Crystal record: HfTaNbTe6 (Cm)

This crystal was modelled from HfTa2Te6 (C2/m; itself a constructed crystal) by replacing 50% of the Ta by Nb in an ordered pattern.

The geometry is from r2SCAN+D3(BJ) (VASP, 450 eV cutoff) under symmetry constraints. Values from rev-vdW-DF2 (VASP) follow a separate relaxation.

Computing times, on virtual CPUs of a shared AMD EPYC server
Method | k-points | One run
r2SCAN+D3(BJ) (VASP) | 9×9×4 | not given
r2SCAN+D3(BJ) (GPAW) | 9×9×4 | 10 min on 8 CPUs
rev-vdW-DF2 (VASP) | 9×9×4 | not given
One run is the wall time to compute the 9-atom cell from scratch, at fixed geometry with those k-points, plus any analysis of its bands, orbitals and charges, which differs between methods.

The density of states is a broadened average over interpolated bands, and can be 20% or more from the value at the Fermi level itself.

Method | Formation energy (eV/atom) | Volume per atom (Å³) | Density of states within 0.4 eV of E_F (states/eV per atom)
r2SCAN+D3(BJ) | −0.612 | 27.87 | 0.51
rev-vdW-DF2 | −0.510 | 27.36 | 0.56

It has no band gap in r2SCAN+D3(BJ), and the states at the Fermi level are mainly Nb d, Te p and Ta d.

The crystal is monoclinic (Cm). Its primitive cell in fractional coordinates:
a, b, c = 3.761, 7.717, 9.492 Å; α, β, γ = 109.49°, 90°, 104.1°
Te 0.9686 0.9371 0.6876
Te 0.0282 0.0564 0.3165
Te 0.6849 0.3697 0.6476
Te 0.3151 0.6302 0.3513
Te 0.6489 0.2977 0.0337
Te 0.354 0.708 0.9625
Hf 0.0033 0.0066 0.0069
Nb 0.6768 0.3536 0.3521
Ta 0.3203 0.6406 0.6418